Relaxed structures: Zn0.5Cd0.5Te/MgSe0.25Te0.75 on Zn0.5Cd0.5Te(001)

Each layer is strained to the substrate's lattice, and an alloy is one quasirandom cell.

Bulk MgSe0.25Te0.75, strained in its (001) plane (16 Mg, 4 Se and 12 Te atoms), relaxed in r2SCAN+rVV10:
32
Lattice="8.9194 0 0 0 8.9194 0 0 0 12.6531" pbc="T T T"
Mg 0.008 4.324 0.7
Mg 4.44 4.331 0.715
Mg 0.124 0.134 0.783
Mg 4.343 0.14 0.814
Se 2.213 0.069 2.327
Te 6.711 0.058 2.309
Te 6.698 4.411 2.341
Te 2.211 4.406 2.361
Mg 2.214 6.823 3.778
Mg 2.097 2.11 3.935
Mg 6.701 6.712 3.911
Mg 6.816 2.214 4.036
Se 0.024 2.211 5.505
Te 4.432 2.212 5.469
Te 0.035 6.703 5.52
Te 4.423 6.706 5.493
Mg 8.9 0.127 7.043
Mg 0.019 4.325 7.03
Mg 4.44 0.023 7.142
Mg 4.464 4.434 7.117
Te 2.186 0.061 8.735
Te 6.701 0.073 8.739
Te 2.217 4.378 8.729
Te 6.724 4.394 8.751
Mg 2.209 6.674 10.253
Mg 6.702 6.713 10.299
Mg 2.254 2.219 10.481
Mg 6.704 2.207 10.524
Se 0.038 2.205 11.879
Se 4.452 2.205 11.893
Te 0.018 6.711 11.925
Te 4.435 6.72 11.914

A superlattice of the two layers (12 Cd, 24 Mg, 6 Se, 42 Te and 12 Zn atoms), relaxed in r2SCAN:
96
Lattice="8.9194 0 0 0 8.9194 0 0 0 37.897" pbc="T T T"
Cd 0.059 4.371 0.722
Zn 0.041 0.08 0.752
Cd 4.403 4.447 0.815
Cd 4.444 0.002 0.868
Te 6.837 0.099 2.338
Te 2.102 0.014 2.43
Te 6.716 4.355 2.411
Te 2.202 4.465 2.548
Zn 2.188 2.2 3.947
Zn 6.739 2.2 3.936
Zn 2.171 6.738 3.949
Cd 6.754 6.711 3.958
Te 4.463 2.135 5.344
Te 4.351 6.803 5.449
Te 0.005 2.234 5.472
Te 0.119 6.689 5.604
Zn 0.038 0.047 6.992
Zn 4.417 0.05 6.97
Zn 0.049 4.416 7.005
Cd 4.423 4.433 6.991
Te 6.684 0.012 8.378
Te 2.229 0.11 8.506
Te 6.804 4.468 8.507
Te 2.123 4.352 8.633
Zn 2.181 2.184 10.152
Cd 6.733 2.191 10.159
Cd 2.186 6.732 10.156
Cd 6.747 6.749 10.152
Te 4.348 2.233 11.659
Te 0.11 2.117 11.808
Te 4.469 6.685 11.787
Te 0.004 6.815 11.937
Cd 4.42 0.044 13.42
Cd 0.029 4.426 13.438
Cd 4.422 4.413 13.435
Zn 0.051 0.051 13.475
Te 6.778 0.121 14.968
Te 2.151 0.014 15.095
Te 6.682 4.352 15.105
Te 2.23 4.477 15.189
Zn 2.219 2.223 16.596
Zn 6.701 2.183 16.615
Zn 2.224 6.731 16.613
Cd 6.684 6.747 16.607
Te 0.012 2.198 18.093
Te 4.446 2.176 18.069
Te 0.106 6.732 18.184
Te 4.344 6.748 18.196
Mg 0.017 4.442 19.713
Mg 4.43 4.418 19.709
Mg 0.133 0.03 19.838
Mg 4.316 0.053 19.873
Te 6.702 0.026 21.33
Te 6.692 4.436 21.328
Se 2.205 0.039 21.397
Te 2.216 4.419 21.381
Mg 2.215 6.798 22.843
Mg 6.69 6.693 22.934
Mg 2.111 2.122 22.955
Mg 6.806 2.227 23.012
Se 0.013 2.211 24.495
Te 4.444 2.214 24.475
Te 0.019 6.699 24.546
Te 4.429 6.701 24.529
Mg 0.007 4.317 26.027
Mg 8.912 0.134 26.051
Mg 4.452 4.428 26.13
Mg 4.458 0.026 26.153
Te 2.2 0.071 27.737
Te 6.711 0.067 27.744
Te 2.201 4.384 27.729
Te 6.714 4.381 27.738
Mg 2.221 6.683 29.253
Mg 6.691 6.69 29.277
Mg 2.233 2.232 29.482
Mg 6.682 2.212 29.509
Se 0.014 2.204 30.86
Se 4.44 2.213 30.885
Te 0.01 6.703 30.893
Te 4.443 6.698 30.914
Mg 0.003 4.327 32.323
Mg 0.103 0.122 32.401
Mg 4.348 0.135 32.441
Mg 4.454 4.319 32.39
Se 2.204 0.062 33.916
Te 6.707 0.063 33.932
Te 2.193 4.394 33.997
Te 6.724 4.379 33.999
Mg 2.202 6.829 35.372
Mg 2.086 2.079 35.549
Mg 6.719 6.707 35.501
Mg 6.846 2.185 35.703
Te 4.419 2.203 37.038
Te 4.424 6.705 37.034
Te 0.04 6.806 37.132
Se 0.059 2.09 37.159
